Relaxed point defects in TaON (C2/m)

Each is one defect in a periodic cell, named by the atoms that it adds and removes. Nearby atoms may have rearranged, and its site needn't be the most stable one. Unless it was free, the lattice is the bulk crystal's, which may come from another functional.

O in place of one Ta atom (N24O25Ta23, charge -3), loosely relaxed in r2SCAN:
72
Lattice="4.4983 -5.7859 6.3982 4.4983 5.7859 6.3982 -8.564 -5.7859 6.416" pbc="T T T"
Ta 0.921 0.009 1.526
O 0.69 0.023 3.255
Ta -2.912 -3.86 5.016
O 3.234 -3.878 5.012
O -3.457 -1.941 5.049
O -1.097 -0.886 4.955
O 3.24 3.892 5.009
Ta 0.885 -3.805 5.149
Ta 3.527 -1.885 5.093
Ta 3.527 1.901 5.089
N -5.082 -3.873 5.467
N -1.02 -3.83 5.501
N 1.536 -1.969 5.507
N 1.523 1.994 5.519
N -1.205 0.119 5.699
N 3.539 -5.783 7.26
N 1.029 -3.852 7.338
N -2.998 -3.826 7.284
N 3.545 -1.872 7.323
N 3.553 1.886 7.315
N -5.462 -5.781 7.423
Ta 1.671 -5.771 7.538
Ta 1.639 -1.872 7.528
Ta 1.653 1.905 7.543
N 1.023 0.02 7.647
O -0.758 -5.765 7.724
Ta -4.859 -3.832 7.685
Ta -1.097 -3.831 7.704
O -0.703 -1.908 7.722
Ta -0.967 0.038 7.938
O 1.601 -5.65 9.466
O 1.68 -2.03 9.545
O -4.826 -7.753 9.58
O -1.234 -7.7 9.64
O -4.835 -3.81 9.577
O -1.206 -3.83 9.637
O 5.36 -1.895 9.634
O 5.36 1.912 9.627
O 1.691 2.051 9.552
O -1.258 -0.01 9.759
Ta 1.402 -5.794 11.316
Ta 1.583 -1.939 11.406
O 1.201 0.005 11.429
O -5.012 -5.777 11.452
O 1.108 -3.846 11.477
Ta 5.379 -1.96 11.548
Ta -1.218 -7.759 11.556
Ta -1.212 -3.808 11.559
Ta -1.213 0.001 11.702
N -0.597 -5.782 11.815
N 5.948 0.01 11.827
N 3.48 -1.967 11.908
N -0.568 -1.912 11.863
N -3.059 0.009 11.909
N -3.06 -7.8 11.963
N -3.054 -3.759 11.951
N 1.614 -5.83 13.607
N -0.924 -7.696 13.74
N -0.919 -3.868 13.74
N 1.497 -1.918 13.685
N 5.535 -1.895 13.768
Ta -0.274 -5.791 14.03
Ta -3.117 -7.709 14.118
O -2.636 -5.78 14.121
Ta -3.105 -3.851 14.119
Ta -0.362 -1.941 14.09
Ta 3.389 -1.894 14.106
O -2.664 -9.613 14.17
O 3.777 -3.827 14.171
O -2.659 -1.943 14.171
O -0.242 -5.776 15.921
Ta -0.431 -5.779 17.875

O in place of one Ta atom (N24O25Ta23, charge -5), loosely relaxed in r2SCAN:
72
Lattice="4.4983 -5.7859 6.3982 4.4983 5.7859 6.3982 -8.564 -5.7859 6.416" pbc="T T T"
Ta 0.934 -0.001 1.474
O 0.814 -0.001 3.212
O 3.264 -3.887 5.019
Ta -2.926 -3.835 5.014
O 3.263 3.886 5.019
Ta 3.51 -1.897 5.068
O 3.538 -0.001 5.057
Ta 3.51 1.897 5.069
Ta 0.888 -3.847 5.187
O -3.431 -1.949 5.154
N -1.2 -0.001 5.309
N -5.089 -3.887 5.422
N -1.025 -3.838 5.493
N 1.557 -2.03 5.549
N 1.557 2.028 5.549
O 0.012 0.001 5.774
N 3.519 -5.787 7.284
N -3.017 -3.884 7.28
N 3.553 -1.882 7.33
N 3.553 1.88 7.33
N -5.492 -5.787 7.353
N 1.007 -3.888 7.375
Ta -1.024 -0.001 7.498
Ta -4.891 -3.884 7.633
O -0.724 -1.928 7.642
Ta 1.662 -1.858 7.584
Ta 1.662 1.856 7.584
O -0.795 -5.787 7.71
Ta 1.642 -5.787 7.688
Ta -1.107 -3.857 7.699
N 1.173 -0.001 7.89
O -4.885 -7.729 9.548
O -4.885 -3.843 9.549
O -1.211 -0.002 9.532
O -1.233 -7.761 9.622
O 1.462 -5.786 9.56
O -1.233 -3.813 9.621
O 1.702 -2.175 9.566
O 5.377 -1.924 9.643
O 5.376 1.921 9.643
O 1.703 2.174 9.566
O 1.181 -0.001 11.342
Ta 1.573 -1.952 11.412
Ta -1.197 -0.001 11.405
Ta -1.236 -7.738 11.553
Ta 1.475 -5.787 11.554
Ta -1.235 -3.836 11.552
O 1.067 -3.839 11.553
Ta 5.387 -1.941 11.585
N -0.706 -5.787 11.829
N -0.592 -1.901 11.821
N -3.04 -0.001 11.811
N -3.077 -7.812 11.94
N -3.077 -3.761 11.939
N 3.473 -1.95 11.891
N 5.932 -0.001 11.865
N -0.968 -7.729 13.732
N 1.445 -5.787 13.736
N -0.968 -3.845 13.733
N 1.481 -1.904 13.677
N 5.506 -1.9 13.773
O 3.775 -3.86 14.042
Ta -0.393 -1.904 14.031
O -2.695 -9.63 14.125
Ta -3.125 -7.729 14.129
O -2.721 -5.787 14.115
Ta -0.409 -5.787 14.063
Ta -3.124 -3.845 14.13
O -2.696 -1.944 14.126
Ta 3.391 -1.931 14.097
O -0.456 -5.787 15.953
Ta -0.432 -5.786 17.917

O in place of one Ta atom (N24O25Ta23, charge -2, atomic moments summing to 0.8 μB), loosely relaxed in r2SCAN:
72
Lattice="4.4983 -5.7859 6.3982 4.4983 5.7859 6.3982 -8.564 -5.7859 6.416" pbc="T T T"
Ta 0.947 0.03 1.494
O 0.847 0.096 3.248
O -0.469 -0.961 4.636
O 3.245 -3.887 5.027
Ta -2.915 -3.831 5.019
O 3.217 3.898 5.03
O -3.31 -1.907 5.067
Ta 3.513 -1.888 5.088
Ta 3.477 1.896 5.082
Ta 0.893 -3.846 5.18
N -0.994 -0.26 5.419
N -5.071 -3.85 5.458
N -1.016 -3.828 5.51
N 1.545 -2.01 5.533
N 1.494 1.997 5.513
N 3.54 -5.775 7.3
N -3.009 -3.853 7.29
N 3.538 -1.834 7.333
N 3.519 1.866 7.326
N -5.457 -5.769 7.392
N 1.025 -3.859 7.397
Ta 1.615 1.882 7.546
Ta 1.634 -1.866 7.559
N 0.939 0.001 7.575
Ta 1.66 -5.776 7.662
Ta -4.866 -3.822 7.687
Ta -1.112 -3.848 7.718
O -0.779 -1.914 7.697
Ta 5.432 -1.912 7.726
Ta 5.416 1.957 7.727
O -0.729 -5.774 7.78
Ta -1.07 0.016 7.884
O 1.632 2.003 9.545
O -1.213 -7.751 9.64
O -4.849 -7.749 9.576
O 1.705 -5.76 9.579
O -4.861 -3.796 9.575
O -1.22 -3.809 9.649
O 1.653 -1.984 9.553
O 5.367 -1.872 9.643
O 5.355 1.901 9.648
O -1.268 0.019 9.707
Ta 1.23 -5.74 11.445
Ta 1.594 -1.887 11.424
O 1.186 0.024 11.445
O -5.013 -5.779 11.46
O 1.22 -3.83 11.478
Ta -1.262 -7.772 11.557
Ta -1.291 -3.756 11.565
Ta 5.387 -1.937 11.573
Ta -1.2 0.016 11.67
N -0.684 -5.761 11.767
N -0.574 -1.901 11.854
N 3.483 -1.9 11.913
N -3.045 0.006 11.916
N 5.957 0.01 11.897
N -3.079 -7.825 11.956
N -3.105 -3.701 11.96
N 1.526 -5.763 13.539
N -0.937 -7.676 13.728
N -0.952 -3.854 13.726
N 1.488 -1.903 13.688
N 5.527 -1.909 13.789
O -2.667 -9.594 14.146
O -2.629 -5.763 14.11
Ta -0.358 -5.767 14.118
O 3.723 -3.854 14.06
Ta -0.371 -1.928 14.087
Ta 3.388 -1.909 14.108
O -2.682 -1.93 14.188
O -0.256 -5.775 15.965
Ta -0.441 -5.781 17.963

O in place of one Ta atom (N24O25Ta23, charge -4, atomic moments summing to 0.8 μB), loosely relaxed in r2SCAN:
72
Lattice="4.4983 -5.7859 6.3982 4.4983 5.7859 6.3982 -8.564 -5.7859 6.416" pbc="T T T"
Ta 0.945 0.011 1.509
O 0.861 0.054 3.246
O -1.1 -0.911 4.828
Ta -2.918 -3.86 5.02
O 3.253 -3.87 5.033
O 3.252 3.891 5.033
O -3.469 -1.955 5.101
Ta 3.525 -1.884 5.087
O 3.547 0.012 5.053
Ta 3.523 1.902 5.086
Ta 0.879 -3.816 5.164
N -5.091 -3.877 5.456
N -1.024 -3.857 5.502
N 1.536 -1.978 5.513
N 1.531 2.009 5.527
N -1.021 0.157 5.618
N 3.537 -5.772 7.297
N -3.007 -3.834 7.291
N 3.537 -1.873 7.328
N 3.55 1.902 7.319
N -5.465 -5.784 7.387
N 1.021 -3.854 7.352
Ta 1.63 -1.854 7.526
Ta 1.65 1.902 7.548
Ta 1.667 -5.762 7.617
O -0.773 -5.759 7.73
Ta -4.876 -3.841 7.669
Ta -1.104 -3.822 7.707
O -0.713 -1.904 7.672
N 1.046 0.026 7.666
Ta -1.011 0.047 7.82
O 1.528 -5.681 9.521
O 1.67 -2.046 9.546
O -4.848 -7.739 9.571
O -1.235 -7.712 9.638
O -4.855 -3.817 9.57
O -1.202 -3.813 9.637
O 5.374 -1.906 9.64
O 5.372 1.915 9.635
O 1.686 2.072 9.558
O -1.209 -0.026 9.689
Ta 1.544 -5.825 11.43
Ta 1.582 -1.958 11.406
O 1.188 -0.002 11.425
O 1.149 -3.863 11.509
Ta -1.207 -7.734 11.556
Ta -1.202 -3.845 11.564
Ta 5.384 -1.944 11.562
Ta -1.204 -0.006 11.626
N -0.59 -5.785 11.838
N -3.049 -3.782 11.944
N -0.564 -1.926 11.856
N 3.482 -1.945 11.907
N -3.052 0 11.87
N 5.95 0.016 11.856
N -3.061 -7.779 11.956
N -0.947 -7.705 13.749
N 1.535 -5.825 13.701
N -0.939 -3.861 13.75
N 1.495 -1.914 13.692
N 5.528 -1.886 13.774
Ta -0.322 -5.792 14.047
O -2.673 -9.612 14.131
Ta -3.128 -7.71 14.115
O -2.702 -5.78 14.121
Ta -3.113 -3.847 14.121
O 3.772 -3.823 14.14
Ta -0.369 -1.934 14.07
Ta 3.391 -1.883 14.105
O -2.672 -1.942 14.151
O -0.363 -5.775 15.95
Ta -0.442 -5.775 17.896

N in place of one Ta atom (N25O24Ta23, charge +2), loosely relaxed in r2SCAN:
72
Lattice="4.4983 -5.7859 6.3982 4.4983 5.7859 6.3982 -8.564 -5.7859 6.416" pbc="T T T"
Ta 0.914 0.034 1.485
O 0.778 0.236 3.211
O 3.168 3.994 4.893
O 3.274 0.109 5.021
Ta 0.839 -3.953 5.129
O 2.983 -3.728 5.054
O -3.369 -1.943 5.129
Ta -2.942 -3.866 5.163
N 0.106 -1.06 5.2
Ta 3.546 2.034 5.178
N 1.092 -1.73 5.28
N -0.843 -0.406 5.308
N -5.085 -3.859 5.479
N -1.031 -3.894 5.579
N 1.406 2.519 6.023
N 3.457 -1.89 7.124
N 3.512 -5.766 7.209
N 1.123 -3.884 7.313
N 3.569 1.678 7.307
N -5.489 -5.784 7.388
N -3.02 -3.91 7.36
Ta 1.678 -5.822 7.645
N 0.988 -0.117 7.6
Ta -1.113 -3.958 7.73
O -0.568 -5.884 7.757
Ta -4.924 -3.839 7.757
O -0.634 -2.021 7.752
Ta 1.643 -1.979 7.826
Ta 1.709 1.663 7.817
Ta -1.084 -0.076 7.907
O 1.73 -5.919 9.531
O 5.123 -1.965 9.488
O -4.9 -7.771 9.554
O -1.112 -7.754 9.618
O -4.954 -3.803 9.624
O 1.87 -2.022 9.636
O 5.24 1.942 9.638
O -1.157 -3.903 9.651
O -1.284 -0.092 9.71
O 1.701 2.037 9.666
Ta 5.249 -1.772 11.333
Ta 1.365 -5.767 11.446
O 1.268 -3.858 11.433
O 1.138 -0.003 11.438
Ta -1.131 -7.749 11.51
Ta -4.904 -7.523 11.47
Ta -1.258 -3.782 11.547
Ta 1.549 -1.906 11.558
Ta -1.21 0.032 11.67
N -3.045 -7.636 11.827
N -0.564 -5.76 11.76
N 5.853 0.011 11.814
N -3.073 0.119 11.847
N -3.117 -3.671 11.924
N -0.584 -1.927 11.863
N 3.454 -1.812 11.957
N 1.578 -5.804 13.533
N 5.683 -2.16 13.55
N -0.976 -7.679 13.713
N -0.983 -3.876 13.692
N 1.49 -2.001 13.702
O -2.667 -9.577 14.04
Ta -3.151 -7.704 14.006
O -2.617 -5.788 14.138
Ta -0.342 -5.776 14.084
O 3.806 -3.941 14.134
Ta 3.385 -2.028 14.085
Ta -0.426 -1.944 14.088
Ta -3.12 -3.858 14.154
O -2.694 -1.934 14.189
O -0.267 -5.632 15.927
Ta -0.431 -5.672 17.897

N in place of one Ta atom (N25O24Ta23, charge +4), loosely relaxed in r2SCAN:
72
Lattice="4.4983 -5.7859 6.3982 4.4983 5.7859 6.3982 -8.564 -5.7859 6.416" pbc="T T T"
O 0.671 -0.01 3.203
Ta 0.897 -0.003 4.917
O 3.298 -3.887 5.044
O 3.22 3.873 5.019
Ta -2.953 -3.791 5.11
Ta 0.835 -3.718 5.135
O -3.403 -1.899 5.113
O 3.116 -0.003 5.067
N -5.153 -3.86 5.485
N 1.399 -1.938 5.469
N 1.404 1.934 5.451
N -1.048 -3.813 5.567
N -0.981 -0.018 5.63
N 2.397 -5.756 6.521
N -5.771 -5.962 7.348
N -3.136 -3.909 7.279
N 1.067 -3.924 7.337
N 3.495 -1.995 7.272
N 3.505 1.893 7.26
N 1.087 -0.015 7.516
Ta -5.139 -3.787 7.706
Ta -1.305 -3.819 7.697
Ta 1.642 -1.934 7.709
Ta -1.027 -0.046 7.655
Ta 5.388 1.814 7.708
Ta 1.649 1.888 7.713
O -0.676 -1.965 7.801
Ta 5.392 -2.005 7.776
O -0.809 -5.784 7.851
Ta 1.157 -5.764 8.083
O -4.858 -7.693 9.616
O -4.831 -3.947 9.569
O -1.211 -3.853 9.644
O 1.726 -2.005 9.602
O -1.466 0 9.638
O 1.702 2.014 9.603
O 5.368 2.007 9.63
O -1.159 -7.695 9.651
O 1.951 -5.761 9.71
O 5.324 -1.761 9.687
Ta -0.992 0.022 11.385
O 1.048 0.01 11.385
Ta -1.184 -7.674 11.533
Ta -4.934 -3.863 11.483
O 1.116 -3.861 11.488
Ta -1.18 -3.823 11.511
Ta 1.577 -1.975 11.488
Ta -4.917 -7.697 11.561
Ta 1.637 -5.772 11.633
Ta 5.354 -2.045 11.56
N 6.213 0.019 11.802
N -0.605 -5.752 11.892
N -0.572 -1.912 11.888
N -3.046 -7.638 11.966
N -3.056 -3.809 11.958
N 3.476 -1.954 11.969
N -2.996 -0.185 12.299
N -2.464 -0.628 13.406
N 1.506 -5.742 13.693
N 1.488 -1.976 13.699
N -0.958 -7.677 13.805
N -1.022 -3.831 13.822
N 5.547 -1.867 13.757
Ta -0.375 -5.76 13.991
O -2.855 -1.692 14.024
Ta 3.356 -2.043 14.121
O -2.638 -9.57 14.202
O -2.738 -5.775 14.159
O 3.852 -3.883 14.218
Ta -0.335 -2.041 14.159
O -0.042 -5.785 15.909
Ta -0.303 -5.79 17.717

N in place of one Ta atom (N25O24Ta23, charge -2), loosely relaxed in r2SCAN:
72
Lattice="4.4983 -5.7859 6.3982 4.4983 5.7859 6.3982 -8.564 -5.7859 6.416" pbc="T T T"
Ta 0.941 0.001 1.451
O 0.878 0.026 3.194
Ta -2.922 -3.857 5.023
O 3.228 -3.893 5.017
O 3.519 -0.002 5.046
O 3.223 3.892 5.014
O -3.334 -1.93 5.071
Ta 3.489 -1.897 5.086
Ta 3.481 1.891 5.084
Ta 0.877 -3.852 5.172
N -1.007 -0.076 5.171
N 0.113 -0.033 5.21
N -5.081 -3.868 5.454
N -1.027 -3.85 5.509
N 1.511 -2.017 5.528
N 1.508 2.016 5.528
N 3.525 -5.787 7.285
N -3.019 -3.861 7.285
N 3.522 -1.86 7.325
N 3.52 1.854 7.324
N -5.457 -5.788 7.386
N 1.013 -3.872 7.391
Ta 1.618 -1.882 7.565
N 0.941 -0.002 7.637
Ta 1.616 1.879 7.562
Ta 1.646 -5.787 7.655
Ta -1.121 -3.86 7.709
Ta -4.877 -3.833 7.687
O -0.776 -1.913 7.669
Ta 5.419 -1.933 7.716
Ta 5.415 1.934 7.721
O -0.753 -5.786 7.778
Ta -1.087 0 7.921
O -4.859 -7.76 9.573
O -1.23 -7.776 9.635
O 1.663 -5.784 9.566
O -4.865 -3.813 9.573
O -1.229 -3.801 9.639
O 1.647 -2.021 9.553
O 5.353 -1.893 9.637
O 5.349 1.888 9.64
O 1.644 2.022 9.553
O -1.306 0.006 9.719
Ta 1.225 -5.78 11.444
Ta 1.583 -1.92 11.422
O 1.176 0.002 11.425
O 1.205 -3.858 11.474
Ta 8.11 -0.002 11.539
Ta -1.277 -7.789 11.552
Ta -1.288 -3.78 11.556
Ta 5.378 -1.934 11.567
Ta -1.204 -0.002 11.69
N -0.688 -5.782 11.755
N -0.579 -1.921 11.849
N -3.095 -7.826 11.95
N 3.475 -1.919 11.907
N -3.053 -0.003 11.905
N 5.945 0.001 11.885
N -3.103 -3.733 11.952
N 1.532 -5.785 13.531
N -0.946 -7.692 13.723
N -0.951 -3.877 13.721
N 1.481 -1.926 13.681
N 5.513 -1.915 13.789
O -2.673 -9.61 14.13
O -2.627 -5.785 14.109
Ta -0.36 -5.785 14.114
O 3.722 -3.874 14.052
O -2.678 -1.958 14.15
Ta -0.376 -1.952 14.087
Ta 3.38 -1.925 14.105
O -0.246 -5.784 15.956

N in place of one Ta atom (N25O24Ta23, charge -4), loosely relaxed in r2SCAN:
72
Lattice="4.4983 -5.7859 6.3982 4.4983 5.7859 6.3982 -8.564 -5.7859 6.416" pbc="T T T"
Ta 0.937 0 1.445
O 0.862 0.01 3.184
O 3.226 -3.88 5.031
Ta -2.917 -3.849 5.023
O 3.516 -0.001 5.049
O 3.223 3.881 5.031
Ta 3.486 -1.895 5.069
Ta 3.477 1.891 5.064
Ta 0.886 -3.851 5.208
O -3.298 -1.917 5.19
N -1.08 -0.058 5.24
N -5.075 -3.873 5.414
N -1.022 -3.858 5.498
N 1.517 -2 5.561
N 0.037 -0.023 5.597
N 1.515 2.001 5.559
N -5.477 -5.788 7.32
N 3.517 -5.785 7.288
N -3.017 -3.878 7.289
N 3.553 -1.891 7.312
N 3.551 1.892 7.312
N 1.008 -3.886 7.378
Ta -4.891 -3.878 7.634
O -0.725 -1.917 7.596
Ta 1.666 -1.857 7.601
Ta -1.054 -0.002 7.573
Ta 1.664 1.857 7.598
O -0.791 -5.786 7.738
Ta 1.639 -5.786 7.716
Ta -1.105 -3.858 7.709
Ta 5.433 -1.944 7.736
Ta 5.429 1.943 7.74
N 1.171 0 7.881
O -4.902 -7.736 9.545
O -4.909 -3.835 9.544
O -1.2 0.002 9.548
O -1.195 -7.792 9.623
O 1.464 -5.78 9.582
O -1.198 -3.788 9.627
O 1.678 -2.179 9.576
O 5.364 -1.937 9.645
O 5.359 1.935 9.647
O 1.679 2.178 9.576
O 1.208 0.002 11.349
Ta 1.587 -1.933 11.422
Ta -1.2 -0.003 11.439
Ta -1.268 -7.748 11.559
Ta 1.383 -5.785 11.598
O 1.26 -3.875 11.597
Ta -1.282 -3.823 11.562
Ta 5.387 -1.931 11.602
N -0.686 -5.782 11.791
N -0.569 -1.921 11.808
N -3.049 -0.004 11.791
N -3.092 -7.803 11.91
N -3.1 -3.763 11.91
N 3.48 -1.909 11.895
N 5.921 0.002 11.87
N -0.981 -7.72 13.714
N -0.983 -3.851 13.714
N 1.483 -1.908 13.686
N 1.435 -5.783 13.809
N 5.508 -1.899 13.777
O 3.77 -3.872 13.974
Ta -0.391 -1.909 14.036
O -2.687 -9.627 14.094
O -2.738 -5.785 14.113
Ta -0.423 -5.784 14.079
O -2.688 -1.945 14.103
Ta 3.396 -1.927 14.104
O -0.492 -5.785 15.967
Ta -0.457 -5.786 17.925

N in place of one Ta atom (N25O24Ta23, charge -6), loosely relaxed in r2SCAN:
72
Lattice="4.4983 -5.7859 6.3982 4.4983 5.7859 6.3982 -8.564 -5.7859 6.416" pbc="T T T"
Ta 0.926 -0.001 1.456
O 0.826 -0.002 3.196
O 3.276 -3.888 5.016
Ta -2.926 -3.832 4.985
O 3.53 -0.001 5.044
O 3.277 3.887 5.017
Ta 3.495 -1.899 5.064
Ta 3.494 1.899 5.064
Ta 0.88 -3.866 5.177
O -3.376 -1.943 5.167
N -1.108 0.003 5.343
N -5.081 -3.876 5.414
N -1.031 -3.85 5.489
N 1.548 -2.044 5.517
N 1.548 2.043 5.514
N 0.063 0.003 5.811
N 3.512 -5.786 7.278
N -3.02 -3.902 7.286
N 3.521 -1.869 7.313
N 3.521 1.867 7.313
N -5.496 -5.787 7.354
N 1.009 -3.892 7.36
Ta 1.602 -1.83 7.547
Ta -1 -0.001 7.492
Ta 1.601 1.827 7.545
Ta -4.891 -3.881 7.625
O -0.76 -5.787 7.706
Ta 1.631 -5.787 7.718
Ta -1.11 -3.859 7.701
O -0.742 -1.957 7.707
Ta 5.406 -1.94 7.694
Ta 5.406 1.937 7.692
N 1.197 -0.002 8.011
O -4.895 -7.731 9.543
O -4.894 -3.841 9.543
O 1.703 2.192 9.549
O -1.229 -7.711 9.633
O 1.512 -5.786 9.579
O -1.227 -3.861 9.632
O 1.704 -2.195 9.55
O 5.363 -1.921 9.628
O -1.186 -0.002 9.566
O 5.363 1.918 9.627
O 1.18 -0.001 11.334
Ta 1.572 -1.955 11.384
Ta -1.186 -0.001 11.412
Ta -1.233 -7.726 11.561
Ta 1.511 -5.786 11.628
Ta -1.233 -3.847 11.561
O 1.117 -3.843 11.566
Ta 5.378 -1.922 11.576
N -0.701 -5.787 11.84
N -0.585 -1.911 11.814
N -3.039 0 11.807
N 5.934 -0.001 11.846
N -3.078 -7.804 11.931
N -3.078 -3.77 11.931
N 3.467 -1.938 11.888
N -0.971 -7.733 13.731
N -0.971 -3.842 13.732
N 1.478 -1.887 13.684
N 1.442 -5.787 13.767
N 5.507 -1.896 13.758
Ta -0.392 -1.907 14.023
O -2.713 -9.626 14.109
O -2.741 -5.787 14.105
Ta -0.409 -5.787 14.058
O 3.756 -3.831 14.108
O -2.713 -1.948 14.108
Ta 3.389 -1.929 14.101
O -0.473 -5.788 15.954
Ta -0.429 -5.786 17.917

N in place of one Ta atom (N25O24Ta23, charge -8), loosely relaxed in r2SCAN:
72
Lattice="4.4983 -5.7859 6.3982 4.4983 5.7859 6.3982 -8.564 -5.7859 6.416" pbc="T T T"
Ta 0.886 0.008 1.446
O 0.657 0.168 3.168
Ta -2.906 -3.834 5.027
O 3.235 3.86 4.995
O 3.145 -3.916 5.104
Ta 3.554 1.827 5.104
Ta 0.949 -3.836 5.237
O -3.365 -1.906 5.153
N 1.1 -1.937 5.201
Ta 3.421 -1.91 5.309
N -5.082 -3.873 5.444
N -1.047 -3.922 5.542
N 1.633 -0.804 5.476
N 1.548 1.982 5.536
N -1.113 0.041 5.615
N 3.484 -5.836 7.257
N -3.036 -3.869 7.338
N 3.534 1.848 7.322
N -5.525 -5.792 7.387
N 1.031 -3.898 7.358
Ta 1.548 -1.834 7.389
N 3.46 -1.979 7.474
Ta -1.048 0.035 7.541
Ta 1.616 1.877 7.544
O -0.744 -5.779 7.734
Ta 1.614 -5.832 7.655
Ta -4.925 -3.866 7.654
Ta -1.128 -3.852 7.678
O -0.748 -1.939 7.669
Ta 5.42 1.921 7.758
N 0.978 0.076 7.865
O 1.615 -2.01 9.528
O -5.021 -7.744 9.616
O -1.16 -7.697 9.63
O 1.632 -5.789 9.573
O -4.926 -3.857 9.557
O -1.208 -3.849 9.639
O 5.379 -1.963 9.599
O -1.306 -0.007 9.636
O 5.328 1.781 9.625
O 1.749 2.136 9.588
Ta 1.551 -1.929 11.353
O 1.154 0.016 11.411
O -4.67 -5.756 11.491
Ta 1.595 -5.771 11.546
O 1.107 -3.85 11.527
Ta 5.378 -1.976 11.465
Ta -1.217 -0.001 11.48
Ta -1.214 -7.715 11.561
Ta -1.232 -3.8 11.569
N -3.072 -7.808 11.787
N -0.581 -1.897 11.829
N -3.086 -0.001 11.839
N -0.685 -5.764 11.869
N -3.053 -3.621 11.942
N 3.448 -1.945 11.885
N 5.899 -0.083 11.854
N -0.937 -7.725 13.763
N 1.427 -5.778 13.773
N -1.002 -3.834 13.767
N 1.444 -1.877 13.76
N 5.497 -1.931 13.806
Ta -3.191 -7.74 13.904
O -2.713 -9.63 14.026
O -2.77 -5.808 14.017
Ta -0.425 -5.793 14.034
O 3.693 -3.816 14.124
Ta 3.351 -1.917 14.081
O -2.762 -1.936 14.206
Ta -0.434 -1.907 14.167
O -0.493 -5.745 15.95
Ta -0.477 -5.834 17.9

N in place of one Ta atom (N25O24Ta23, charge +3, atomic moments summing to 0.7 μB), loosely relaxed in r2SCAN:
72
Lattice="4.4983 -5.7859 6.3982 4.4983 5.7859 6.3982 -8.564 -5.7859 6.416" pbc="T T T"
Ta 0.875 0.023 1.468
O 0.738 0.209 3.193
O 3.027 3.916 4.925
O 2.986 -3.758 5.044
O 3.305 0.111 4.995
Ta 0.833 -3.928 5.106
O -3.358 -1.945 5.125
Ta -2.934 -3.871 5.178
N 0.127 -1.025 5.214
N 1.101 -1.717 5.276
N -0.811 -0.359 5.345
N -5.083 -3.87 5.463
N -1.023 -3.866 5.593
N 1.287 2.649 6.198
N 3.446 -1.892 7.098
N 3.469 -5.833 7.186
N 3.575 1.72 7.221
N 1.135 -3.872 7.311
N -5.521 -5.782 7.379
N -3.022 -3.916 7.357
N 1.004 -0.109 7.624
O -0.568 -5.881 7.74
Ta 1.625 -5.782 7.67
Ta -1.118 -3.938 7.717
Ta -4.935 -3.846 7.722
O -0.621 -2.011 7.759
Ta 1.65 -1.974 7.837
Ta -1.082 -0.059 7.913
Ta 1.767 1.638 7.868
O -4.938 -7.789 9.55
O 1.741 -5.872 9.546
O 5.049 -1.919 9.46
O -1.096 -7.723 9.629
O -1.116 -3.906 9.643
O -4.931 -3.793 9.585
O 1.926 -2.03 9.645
O 5.205 1.935 9.614
O -1.292 -0.112 9.712
O 1.81 2.022 9.696
Ta 5.279 -1.735 11.277
O 1.156 -0.006 11.435
Ta -1.128 -7.751 11.51
Ta -4.905 -7.525 11.46
Ta 1.384 -5.78 11.468
O 1.221 -3.851 11.458
Ta -4.874 -3.78 11.53
Ta -1.152 -3.791 11.525
Ta 1.578 -1.9 11.55
Ta -1.22 0.024 11.661
N -3.047 -7.647 11.816
N -0.542 -5.773 11.77
N 5.809 0.031 11.804
N -3.096 0.102 11.83
N -3.038 -3.699 11.868
N -0.553 -1.916 11.868
N 3.488 -1.861 12.006
N 1.578 -5.801 13.55
N 5.733 -2.18 13.605
N -0.99 -7.69 13.701
N -0.987 -3.885 13.703
N 1.463 -1.962 13.727
O -2.696 -9.585 14.045
Ta -3.157 -7.715 13.981
O -2.625 -5.792 14.114
Ta -0.349 -5.791 14.092
Ta -3.104 -3.871 14.141
Ta 3.311 -2.02 14.103
Ta -0.469 -1.934 14.089
O 3.808 -3.921 14.185
O -2.7 -1.943 14.154
O -0.323 -5.735 15.94
Ta -0.456 -5.68 17.915

N in place of one Ta atom (N25O24Ta23, charge -1, atomic moments summing to 0.7 μB), loosely relaxed in r2SCAN:
72
Lattice="4.4983 -5.7859 6.3982 4.4983 5.7859 6.3982 -8.564 -5.7859 6.416" pbc="T T T"
Ta 0.939 0.001 1.443
O 0.887 0.02 3.187
Ta -2.938 -3.861 5.037
O 3.193 -3.883 5.035
O 3.498 -0.002 5.035
O 3.19 3.884 5.032
O -3.326 -1.931 5.074
Ta 3.529 -1.893 5.071
N -0.977 -0.064 5.149
Ta 3.517 1.889 5.071
Ta 0.843 -3.871 5.157
N 0.145 -0.023 5.175
N -5.085 -3.868 5.456
N -1.035 -3.86 5.51
N 1.517 -2.015 5.543
N 1.512 2.012 5.541
N 3.517 -5.787 7.28
N -3.017 -3.861 7.287
N 3.525 -1.869 7.319
N 3.523 1.864 7.319
N -5.461 -5.787 7.381
N 1.017 -3.865 7.381
Ta 1.63 -1.884 7.602
N 0.955 -0.002 7.628
Ta 1.628 1.882 7.595
Ta 1.645 -5.787 7.659
Ta -1.118 -3.859 7.719
Ta -4.878 -3.835 7.682
O -0.765 -1.911 7.663
Ta 5.423 -1.935 7.716
Ta 5.419 1.936 7.718
O -0.746 -5.786 7.778
Ta -1.099 -0.001 7.919
O -4.857 -7.765 9.571
O -1.222 -7.776 9.639
O 1.661 -5.785 9.566
O -4.862 -3.807 9.571
O -1.221 -3.801 9.641
O 1.644 -2.015 9.565
O 5.338 -1.906 9.636
O 5.335 1.903 9.638
O 1.641 2.015 9.562
O -1.297 0.003 9.716
Ta 1.236 -5.782 11.445
Ta 1.565 -1.92 11.439
O 1.166 0.001 11.429
O 1.202 -3.856 11.476
Ta 8.099 -0.001 11.537
Ta -1.265 -7.786 11.553
Ta -1.275 -3.784 11.556
Ta 5.345 -1.919 11.553
Ta -1.213 -0.001 11.687
N -0.676 -5.783 11.757
N -3.09 -7.822 11.946
N -3.097 -3.74 11.946
N -0.583 -1.921 11.851
N 3.467 -1.914 11.909
N -3.065 -0.001 11.899
N 5.93 0 11.882
N 1.537 -5.786 13.533
N -0.947 -7.691 13.721
N -0.951 -3.878 13.72
N 1.482 -1.927 13.685
N 5.516 -1.921 13.782
O -2.67 -9.611 14.128
O -2.629 -5.785 14.116
Ta -0.359 -5.785 14.116
O 3.733 -3.877 14.05
O -2.675 -1.958 14.143
Ta -0.377 -1.951 14.08
Ta 3.383 -1.927 14.115
O -0.259 -5.783 15.961
